Relaxed surfaces of LiNaHgGe (Pnma)

Miller indices refer to the conventional cell with roughly a = 9.0 Å, b = 4.5 Å, c = 8.1 Å. A slab's termination, or an adsorbate's site, needn't be the most stable one. Unless it was free, the lattice is the bulk crystal's, which may come from another functional.

A (100) slab (8 Ge, 8 Hg, 8 Li and 8 Na atoms), relaxed in r2SCAN:
32
Lattice="4.5657 0 0 0 8.208 0 0 0 31.5834" pbc="T T F"
Na 3.424 4.911 7.383
Li 1.141 0.707 7.85
Ge 3.424 7.66 8.877
Hg 3.424 2.127 8.962
Ge 1.141 3.558 9.094
Hg 1.141 6.26 9.083
Li 3.424 4.549 10.475
Na 1.141 0.944 10.784
Na 3.424 7.268 11.924
Li 1.141 3.748 12.047
Hg 3.424 1.951 13.392
Ge 3.424 4.617 13.358
Ge 1.141 0.515 13.746
Hg 1.141 6.056 13.695
Li 3.424 7.819 15.022
Na 1.141 3.167 15.184
Na 3.424 5.04 16.399
Li 1.141 0.389 16.561
Ge 3.424 7.693 17.837
Hg 3.424 2.152 17.888
Ge 1.141 3.591 18.226
Hg 1.141 6.257 18.192
Li 3.424 4.46 19.536
Na 1.141 0.94 19.659
Na 3.424 7.264 20.8
Li 1.141 3.659 21.108
Hg 3.424 1.948 22.5
Ge 3.424 4.65 22.49
Hg 1.141 6.081 22.621
Ge 1.141 0.548 22.707
Li 3.424 7.501 23.734
Na 1.141 3.297 24.201
